Relaxed surfaces of GaMnO3 (Ibca)

Miller indices refer to the conventional cell with roughly a = 9.3 Å, b = 9.3 Å, c = 9.3 Å. A slab's termination, or an adsorbate's site, needn't be the most stable one. Unless it was free, the lattice is the bulk crystal's, which may come from another functional.

A (111) slab (32 Ga, 32 Mn and 96 O atoms), relaxed in r2SCAN:
160
Lattice="13.1903 0 0 -6.5546 11.4581 0 0 0 24.4675" pbc="T T F"
O 8.15 3.188 7.164
O 6.374 5.617 7.241
O 4.991 2.892 7.287
O 0.283 5.997 7.545
O -1.704 8.302 7.543
O 1.312 8.903 7.512
O 6.718 0.183 7.623
O 3.249 5.542 7.564
O 9.638 6.071 7.601
O 9.527 0.037 7.68
O -4.845 8.558 7.747
O 1.68 3.214 7.781
Mn -1.662 6.406 7.772
Mn 1.932 6.983 7.766
Ga -0.337 9.709 7.945
Mn 5.025 1.116 8.017
Ga 6.544 3.864 7.98
Ga 9.53 4.079 8.027
O -1.729 4.471 7.964
Mn 4.93 6.51 7.978
O 3.592 7.93 7.998
Ga 2.971 9.686 8.101
O -2.039 10.744 8.126
Mn 8.126 1.289 8.226
Ga 3.532 3.779 8.247
Ga 0.145 4.188 8.159
Ga -3.202 9.289 8.223
Mn 11.16 0.783 8.339
Mn 8.005 6.684 8.25
O 5.222 10.395 8.279
Mn 1.516 1.439 8.46
Ga 6.885 9.548 8.51
O -0.39 1.78 8.563
O -4.967 10.992 8.727
O 3.427 1.725 8.908
O 9.899 2.269 8.881
O 6.295 7.57 8.878
O 6.695 2.215 9.18
O 5.057 4.66 9.235
O 8.113 4.855 9.203
O 1.558 7.043 9.791
O -0.232 9.424 9.837
O -1.521 6.727 9.892
O 2.911 9.789 10.029
O 0.212 4.224 10.054
O -3.174 9.195 10.118
O 2.954 3.904 10.412
O 6.843 9.615 10.438
O 11.332 0.627 10.453
O 8.355 0.759 10.512
O 1.363 1.462 10.528
O 8.358 7.04 10.568
Ga -0.417 1.976 10.683
Mn 4.813 10.231 10.723
Mn -4.866 10.795 10.708
Ga 9.829 1.985 10.847
Mn -1.441 4.988 10.757
Ga -0.036 7.684 10.76
Ga 2.894 7.855 10.831
Mn -1.702 10.291 10.783
Ga 3.213 2.006 10.886
Ga 6.552 7.68 10.88
Mn 4.679 4.708 11.022
Mn 1.621 5.118 11.009
Mn 1.394 10.489 10.985
Ga 6.819 1.895 11.058
O 11.353 3.191 11.146
Mn 8.192 5.124 11.055
Ga -3.047 7.508 11.089
O 4.678 8.378 11.165
O 3.485 0.046 11.324
O 5.036 2.512 11.423
O 8.356 3.234 11.392
O 6.114 5.864 11.407
O -0.293 11.269 11.615
O -2.936 5.612 11.66
O 3.097 6.174 11.711
O 1.443 8.703 11.833
O 0.165 6.053 11.854
O -1.499 8.446 11.926
O -5.176 10.779 12.544
O -0.286 1.714 12.616
O 5.071 10.521 12.636
O 9.973 1.594 12.759
O 2.815 2.155 12.81
O 6.808 7.955 12.856
O 8.034 5.255 13.047
O 6.956 1.903 13.063
O 4.714 4.533 13.079
O -3.606 7.721 13.146
O 1.717 4.576 13.324
O 1.837 10.847 13.304
Ga 2.927 0.259 13.381
Mn 4.878 2.642 13.415
Mn 8.391 3.06 13.448
Ga 6.251 5.872 13.412
Mn 11.449 2.649 13.461
Mn 5.121 8.736 13.484
Ga 6.519 0.087 13.59
Ga 3.24 5.782 13.623
Ga 9.857 5.761 13.584
Ga 3.621 11.371 13.638
Ga 13.106 0.082 13.709
Mn 1.321 2.779 13.713
Mn -4.973 8.934 13.688
Mn 1.702 8.995 13.745
Ga 0.296 5.791 13.787
Mn -1.808 8.43 13.763
O 4.712 0.727 13.902
O -1.483 6.305 13.942
O 4.714 7.008 13.958
O 1.738 7.141 14.018
O -0.325 9.608 14.033
O 10.116 3.863 14.058
O -0.333 3.543 14.416
O 3.602 9.435 14.44
O -3.501 10.03 14.351
O 1.401 1.04 14.578
O 6.746 9.801 14.632
O 11.512 0.723 14.678
O 8.012 3.107 15.236
O 4.957 2.911 15.267
O 6.375 5.551 15.29
O 6.775 0.196 15.592
O 3.171 5.498 15.589
O 9.643 6.041 15.563
O -1.707 8.233 15.744
O 0.269 5.987 15.907
Mn -1.636 6.327 16.011
Ga -0.368 9.676 15.962
Mn 1.909 6.984 16.132
Mn 5.065 1.083 16.22
Ga 9.538 3.988 16.223
Mn 4.944 6.478 16.244
O 1.294 8.83 16.196
Ga -3.473 9.936 16.246
Ga -0.266 3.578 16.311
O -4.637 8.48 16.339
Ga 3.54 3.688 16.443
Ga 3.541 9.538 16.368
Mn 8.14 1.257 16.491
O 1.609 3.295 16.506
Ga 6.526 3.903 16.491
Mn 8.045 6.651 16.452
Ga 6.851 9.515 16.524
O 2.923 11.296 16.469
Mn 11.137 0.783 16.703
Mn 1.541 1.36 16.698
O -1.8 4.552 16.689
O -1.83 10.666 16.723
O 6.352 7.584 16.847
O 3.543 7.729 16.79
O 3.431 1.695 16.869
O -0.404 1.769 16.924
O 9.821 2.225 16.906
O -4.971 10.922 16.926
O 5.201 10.321 16.957
O 6.696 2.149 17.229
O 8.079 4.875 17.183
O 4.919 4.578 17.306

A (111) slab with OH added as an adsorbate (24 Ga, 1 H, 24 Mn and 73 O atoms, net moment 1 μB), relaxed in r2SCAN with the first 70 atoms held:
122
Lattice="13.1903 0 0 -6.5546 11.4581 0 0 0 21.771" pbc="T T F"
O 8.197 3.222 5.844
O 4.989 2.883 5.989
O 6.365 5.617 5.966
O 3.241 5.538 6.335
O 0.292 5.996 6.285
O 9.667 6.096 6.284
O -1.702 8.288 6.277
O 1.299 8.877 6.273
O 9.559 0.006 6.441
O 6.741 0.172 6.397
O 1.662 3.201 6.54
Mn -1.646 6.401 6.48
Mn 1.931 6.978 6.539
O -4.855 8.573 6.451
Ga 6.553 3.851 6.629
Mn 5.032 1.108 6.733
Ga 9.559 4.082 6.743
O -1.72 4.458 6.676
Ga -0.349 9.695 6.686
O -2.044 10.747 6.697
Mn 4.929 6.505 6.753
O 3.593 7.926 6.761
Mn 8.165 1.294 6.931
Ga 0.147 4.194 6.904
Mn 8.019 6.693 6.921
Ga -3.212 9.325 6.887
Ga 2.934 9.667 6.894
Ga 3.529 3.752 6.974
Mn 11.159 0.763 7.167
Mn 1.501 1.427 7.254
Ga 6.917 9.548 7.325
O 5.215 10.372 7.26
O -0.395 1.735 7.4
O -4.963 10.99 7.497
O 3.421 1.718 7.626
O 9.891 2.249 7.633
O 6.339 7.552 7.624
O 6.777 2.267 7.827
O 8.172 4.933 7.904
O 5.042 4.634 7.952
O -1.475 6.668 8.634
O 1.539 7.019 8.601
O -0.259 9.416 8.584
O 0.232 4.263 8.794
O -3.15 9.204 8.771
O 2.822 9.769 8.795
O 2.959 3.892 9.2
O 6.927 9.562 9.242
O 11.28 0.643 9.302
O 1.385 1.476 9.346
O 8.297 0.767 9.356
O 8.429 7.056 9.418
Mn -1.402 4.947 9.543
Mn 4.837 10.227 9.518
Mn -4.81 10.771 9.532
Ga -0.414 1.908 9.552
Ga 3.238 1.967 9.638
Ga 9.833 1.967 9.639
Ga -2.941 7.484 9.646
Ga -0.039 7.696 9.639
Ga 6.556 7.696 9.638
Ga 2.863 7.908 9.631
Mn -1.723 10.233 9.572
Ga 6.89 2.027 9.724
Mn 4.731 4.622 9.745
Mn 1.645 5.16 9.705
Mn 1.323 10.446 9.734
Mn 8.276 5.165 9.758
O 11.369 3.168 9.921
O 4.683 8.336 9.859
O 5.074 2.46 9.905
O 6.184 5.831 10.035
O 3.515 0.04 10.084
O 8.435 3.304 10.075
O -2.904 5.636 10.459
O 3.071 6.188 10.508
O -0.312 11.119 10.483
O 1.396 8.722 10.642
O 0.178 5.974 10.692
O -1.617 8.374 10.676
O -5.124 10.755 11.324
O -0.298 1.66 11.445
O 4.926 10.458 11.374
O 9.758 1.679 11.636
O 3.054 2.213 11.656
O 6.87 2.194 11.725
O 6.771 7.837 11.654
O 4.882 4.395 11.772
Mn 4.972 2.506 12.008
O 7.894 5.001 11.985
Ga 6.191 5.838 11.955
Mn 8.463 3.135 12.129
Ga 2.947 0.182 12.297
Mn 11.501 2.638 12.314
Ga -3.01 5.739 12.353
Ga 3.128 6.066 12.392
Mn 5.085 8.7 12.356
Ga -0.226 11.187 12.376
Mn 1.443 2.824 12.55
O -3.677 7.47 12.502
Mn -5.014 8.89 12.521
Ga 3.537 11.319 12.545
Ga 13.108 0.082 12.648
O 1.964 4.641 12.581
Ga 0.267 5.693 12.589
O 1.638 10.92 12.578
O 4.826 0.739 12.725
O 10.119 3.936 12.721
Mn -2.012 8.417 12.736
O 4.773 6.814 12.824
Mn 1.567 8.984 12.794
O -0.271 3.76 12.871
O -3.32 9.856 12.941
O -1.382 6.514 12.999
O 1.619 7.099 13.001
O 3.443 9.294 13.003
O -0.374 9.389 12.995
O 1.484 1.048 13.286
O 6.74 9.775 13.309
O 11.465 0.72 13.425
O 8.127 2.75 13.849
H 8.852 3.113 14.375

A (111) slab (24 Ga, 24 Mn and 72 O atoms), relaxed in r2SCAN with the first 70 atoms held:
120
Lattice="13.1903 0 0 -6.5546 11.4581 0 0 0 21.771" pbc="T T F"
O 8.197 3.222 5.844
O 4.989 2.883 5.989
O 6.365 5.617 5.966
O 3.241 5.538 6.335
O 0.292 5.996 6.285
O 9.667 6.096 6.284
O -1.702 8.288 6.277
O 1.299 8.877 6.273
O 9.559 0.006 6.441
O 6.741 0.172 6.397
O 1.662 3.201 6.54
Mn -1.646 6.401 6.48
Mn 1.931 6.978 6.539
O -4.855 8.573 6.451
Ga 6.553 3.851 6.629
Mn 5.032 1.108 6.733
Ga 9.559 4.082 6.743
O -1.72 4.458 6.676
Ga -0.349 9.695 6.686
O -2.044 10.747 6.697
Mn 4.929 6.505 6.753
O 3.593 7.926 6.761
Mn 8.165 1.294 6.931
Ga 0.147 4.194 6.904
Mn 8.019 6.693 6.921
Ga -3.212 9.325 6.887
Ga 2.934 9.667 6.894
Ga 3.529 3.752 6.974
Mn 11.159 0.763 7.167
Mn 1.501 1.427 7.254
Ga 6.917 9.548 7.325
O 5.215 10.372 7.26
O -0.395 1.735 7.4
O -4.963 10.99 7.497
O 3.421 1.718 7.626
O 9.891 2.249 7.633
O 6.339 7.552 7.624
O 6.777 2.267 7.827
O 8.172 4.933 7.904
O 5.042 4.634 7.952
O -1.475 6.668 8.634
O 1.539 7.019 8.601
O -0.259 9.416 8.584
O 0.232 4.263 8.794
O -3.15 9.204 8.771
O 2.822 9.769 8.795
O 2.959 3.892 9.2
O 6.927 9.562 9.242
O 11.28 0.643 9.302
O 1.385 1.476 9.346
O 8.297 0.767 9.356
O 8.429 7.056 9.418
Mn -1.402 4.947 9.543
Mn 4.837 10.227 9.518
Mn -4.81 10.771 9.532
Ga -0.414 1.908 9.552
Ga 3.238 1.967 9.638
Ga 9.833 1.967 9.639
Ga -2.941 7.484 9.646
Ga -0.039 7.696 9.639
Ga 6.556 7.696 9.638
Ga 2.863 7.908 9.631
Mn -1.723 10.233 9.572
Ga 6.89 2.027 9.724
Mn 4.731 4.622 9.745
Mn 1.645 5.16 9.705
Mn 1.323 10.446 9.734
Mn 8.276 5.165 9.758
O 11.369 3.168 9.921
O 4.683 8.336 9.859
O 5.092 2.459 9.932
O 8.386 3.291 9.975
O 6.185 5.83 10.035
O 3.517 0.042 10.077
O -2.9 5.624 10.483
O 3.072 6.188 10.506
O -0.31 11.13 10.482
O 1.396 8.725 10.644
O 0.181 5.976 10.693
O -1.617 8.374 10.676
O -5.12 10.758 11.325
O 4.94 10.459 11.373
O -0.301 1.667 11.451
O 9.775 1.685 11.645
O 3.055 2.216 11.651
O 6.773 7.84 11.653
O 4.884 4.402 11.781
O 6.871 2.199 11.879
Mn 4.976 2.506 12.024
O 7.897 5.019 12.018
Ga 6.194 5.844 11.952
Mn 8.508 3.171 12.109
Ga 2.947 0.183 12.303
Mn 11.502 2.64 12.345
Ga -3.012 5.725 12.384
Ga 3.134 6.068 12.39
Mn 5.092 8.699 12.355
Ga -0.225 11.199 12.372
Mn 1.444 2.826 12.543
O -3.671 7.466 12.518
Mn -5.008 8.887 12.524
Ga 3.553 11.31 12.533
Ga 13.113 0.083 12.648
O 1.966 4.645 12.582
Ga 0.271 5.697 12.591
O 1.641 10.934 12.602
O 4.814 0.733 12.737
Mn -2.009 8.414 12.738
O 10.108 3.928 12.834
O 4.777 6.819 12.826
Mn 1.567 8.991 12.797
O -0.265 3.763 12.88
O -3.32 9.854 12.943
O -1.377 6.515 13.005
O 1.623 7.105 13
O 3.445 9.295 12.991
O -0.37 9.396 12.992
O 1.487 1.051 13.288
O 6.748 9.775 13.311
O 11.469 0.71 13.434

A (111) slab (24 Ga, 24 Mn and 72 O atoms), relaxed in HSE06+D4 with the first 70 atoms held:
120
Lattice="13.1903 0 0 -6.5546 11.4581 0 0 0 21.771" pbc="T T F"
O 8.197 3.222 5.844
O 4.989 2.883 5.989
O 6.365 5.617 5.966
O 3.241 5.538 6.335
O 0.292 5.996 6.285
O 9.667 6.096 6.284
O -1.702 8.288 6.277
O 1.299 8.877 6.273
O 9.559 0.006 6.441
O 6.741 0.172 6.397
O 1.662 3.201 6.54
Mn -1.646 6.401 6.48
Mn 1.931 6.978 6.539
O -4.855 8.573 6.451
Ga 6.553 3.851 6.629
Mn 5.032 1.108 6.733
Ga 9.559 4.082 6.743
O -1.72 4.458 6.676
Ga -0.349 9.695 6.686
O -2.044 10.747 6.697
Mn 4.929 6.505 6.753
O 3.593 7.926 6.761
Mn 8.165 1.294 6.931
Ga 0.147 4.194 6.904
Mn 8.019 6.693 6.921
Ga -3.212 9.325 6.887
Ga 2.934 9.667 6.894
Ga 3.529 3.752 6.974
Mn 11.159 0.763 7.167
Mn 1.501 1.427 7.254
Ga 6.917 9.548 7.325
O 5.215 10.372 7.26
O -0.395 1.735 7.4
O -4.963 10.99 7.497
O 3.421 1.718 7.626
O 9.891 2.249 7.633
O 6.339 7.552 7.624
O 6.777 2.267 7.827
O 8.172 4.933 7.904
O 5.042 4.634 7.952
O -1.475 6.668 8.634
O 1.539 7.019 8.601
O -0.259 9.416 8.584
O 0.232 4.263 8.794
O -3.15 9.204 8.771
O 2.822 9.769 8.795
O 2.959 3.892 9.2
O 6.927 9.562 9.242
O 11.28 0.643 9.302
O 1.385 1.476 9.346
O 8.297 0.767 9.356
O 8.429 7.056 9.418
Mn -1.402 4.947 9.543
Mn 4.837 10.227 9.518
Mn -4.81 10.771 9.532
Ga -0.414 1.908 9.552
Ga 3.238 1.967 9.638
Ga 9.833 1.967 9.639
Ga -2.941 7.484 9.646
Ga -0.039 7.696 9.639
Ga 6.556 7.696 9.638
Ga 2.863 7.908 9.631
Mn -1.723 10.233 9.572
Ga 6.89 2.027 9.724
Mn 4.731 4.622 9.745
Mn 1.645 5.16 9.705
Mn 1.323 10.446 9.734
Mn 8.276 5.165 9.758
O 11.369 3.168 9.921
O 4.683 8.336 9.859
O 5.091 2.448 9.915
O 8.39 3.298 9.957
O 6.174 5.834 10.021
O 3.518 0.036 10.075
O -2.897 5.62 10.463
O 3.07 6.189 10.486
O -0.31 11.122 10.464
O 1.395 8.724 10.625
O 0.181 5.976 10.674
O -1.613 8.366 10.66
O -5.119 10.758 11.307
O -0.314 1.66 11.436
O 4.925 10.45 11.353
O 9.774 1.691 11.63
O 3.065 2.219 11.639
O 6.768 7.838 11.64
O 6.877 2.213 11.849
O 4.894 4.39 11.757
Ga 6.188 5.836 11.923
Mn 4.984 2.497 11.992
O 7.888 5.016 11.98
Mn 8.513 3.179 12.075
Ga 2.95 0.175 12.265
Mn 11.501 2.641 12.312
Mn 5.087 8.69 12.32
Ga -0.228 11.181 12.345
Ga -2.998 5.731 12.354
Ga 3.122 6.072 12.36
Mn 1.452 2.824 12.508
O 1.962 4.639 12.51
O -3.664 7.47 12.473
Mn -5.014 8.882 12.499
O 1.646 10.916 12.546
Ga 3.558 11.305 12.501
Ga 13.117 0.083 12.632
Ga 0.266 5.692 12.558
O 4.826 0.732 12.7
Mn -2.014 8.416 12.704
O -0.259 3.759 12.83
O 10.108 3.934 12.789
O 4.77 6.814 12.784
Mn 1.568 8.982 12.759
O 3.44 9.276 12.948
O -3.317 9.848 12.9
O -1.376 6.518 12.974
O 1.618 7.096 12.97
O -0.37 9.39 12.962
O 1.494 1.055 13.245
O 6.753 9.773 13.277
O 11.467 0.701 13.404

A (111) slab with OH added as an adsorbate (24 Ga, 1 H, 24 Mn and 73 O atoms, net moment 1 μB), relaxed in HSE06+D4 with the first 70 atoms held:
122
Lattice="13.1903 0 0 -6.5546 11.4581 0 0 0 21.771" pbc="T T F"
O 8.197 3.222 5.844
O 4.989 2.883 5.989
O 6.365 5.617 5.966
O 3.241 5.538 6.335
O 0.292 5.996 6.285
O 9.667 6.096 6.284
O -1.702 8.288 6.277
O 1.299 8.877 6.273
O 9.559 0.006 6.441
O 6.741 0.172 6.397
O 1.662 3.201 6.54
Mn -1.646 6.401 6.48
Mn 1.931 6.978 6.539
O -4.855 8.573 6.451
Ga 6.553 3.851 6.629
Mn 5.032 1.108 6.733
Ga 9.559 4.082 6.743
O -1.72 4.458 6.676
Ga -0.349 9.695 6.686
O -2.044 10.747 6.697
Mn 4.929 6.505 6.753
O 3.593 7.926 6.761
Mn 8.165 1.294 6.931
Ga 0.147 4.194 6.904
Mn 8.019 6.693 6.921
Ga -3.212 9.325 6.887
Ga 2.934 9.667 6.894
Ga 3.529 3.752 6.974
Mn 11.159 0.763 7.167
Mn 1.501 1.427 7.254
Ga 6.917 9.548 7.325
O 5.215 10.372 7.26
O -0.395 1.735 7.4
O -4.963 10.99 7.497
O 3.421 1.718 7.626
O 9.891 2.249 7.633
O 6.339 7.552 7.624
O 6.777 2.267 7.827
O 8.172 4.933 7.904
O 5.042 4.634 7.952
O -1.475 6.668 8.634
O 1.539 7.019 8.601
O -0.259 9.416 8.584
O 0.232 4.263 8.794
O -3.15 9.204 8.771
O 2.822 9.769 8.795
O 2.959 3.892 9.2
O 6.927 9.562 9.242
O 11.28 0.643 9.302
O 1.385 1.476 9.346
O 8.297 0.767 9.356
O 8.429 7.056 9.418
Mn -1.402 4.947 9.543
Mn 4.837 10.227 9.518
Mn -4.81 10.771 9.532
Ga -0.414 1.908 9.552
Ga 3.238 1.967 9.638
Ga 9.833 1.967 9.639
Ga -2.941 7.484 9.646
Ga -0.039 7.696 9.639
Ga 6.556 7.696 9.638
Ga 2.863 7.908 9.631
Mn -1.723 10.233 9.572
Ga 6.89 2.027 9.724
Mn 4.731 4.622 9.745
Mn 1.645 5.16 9.705
Mn 1.323 10.446 9.734
Mn 8.276 5.165 9.758
O 11.369 3.168 9.921
O 4.683 8.336 9.859
O 5.075 2.452 9.896
O 6.177 5.832 10.025
O 3.515 0.034 10.075
O 8.429 3.31 10.066
O -2.9 5.633 10.445
O 3.069 6.188 10.486
O -0.311 11.118 10.463
O 1.394 8.721 10.623
O 0.178 5.975 10.674
O -1.613 8.367 10.661
O -5.12 10.754 11.307
O -0.307 1.657 11.432
O 4.913 10.451 11.355
O 9.765 1.684 11.627
O 3.058 2.215 11.644
O 6.768 7.834 11.643
O 6.868 2.209 11.721
O 4.88 4.388 11.751
Ga 6.176 5.832 11.932
Mn 4.97 2.5 11.982
O 7.868 4.989 11.974
Mn 8.443 3.155 12.136
Ga 2.947 0.176 12.267
Mn 11.5 2.641 12.286
Ga -2.972 5.751 12.332
Mn 5.079 8.695 12.323
Ga -0.224 11.182 12.348
Ga 3.121 6.067 12.361
Mn 1.444 2.821 12.512
O 1.959 4.635 12.512
O -3.662 7.474 12.464
Mn -5.018 8.884 12.498
O 1.645 10.906 12.523
Ga 3.543 11.324 12.509
Ga 13.111 0.082 12.637
Ga 0.271 5.691 12.558
O 4.831 0.738 12.686
O 10.114 3.947 12.69
Mn -2.013 8.427 12.705
O -0.266 3.759 12.827
O 4.764 6.815 12.785
Mn 1.571 8.98 12.757
O -3.318 9.852 12.905
O -1.367 6.525 12.976
O 1.62 7.094 12.97
O 3.439 9.279 12.961
O -0.373 9.393 12.965
O 1.488 1.053 13.248
O 6.748 9.771 13.275
O 11.467 0.71 13.401
O 8.112 2.781 13.843
H 8.83 3.138 14.375
